Relaxed structures from a DFT study of the gas-phase reaction WF6 + cyclo[NHSiH2NHSiH2] → W(cyclo[NSiH2NHSiH2])F5 + HF; second reactant: a molecular model of a silazane ring of two Si, surface modeled: silicon nitride

They can include metastable forms and fragments. Learned potentials proposed many of the starting structures.

A free molecule (5 F, 5 H, 2 N, 2 Si and 1 W atoms, singlet), relaxed in ωB97X-D3(BJ):
15
pbc="F F F"
W -1.365 -0.185 -1.254
F -2.748 -0.362 -2.512
F -1.259 -2.019 -1.022
F -0.227 -0.303 -2.716
F -2.729 -0.102 0.003
F -1.387 1.66 -1.412
N 0.021 0 0.011
Si 0.883 1.381 0.711
H 1.636 2.147 -0.306
H -0.019 2.282 1.464
N 1.786 0.243 1.643
H 2.52 0.343 2.321
Si 0.972 -1.132 0.988
H 1.786 -2.045 0.155
H 0.13 -1.909 1.925
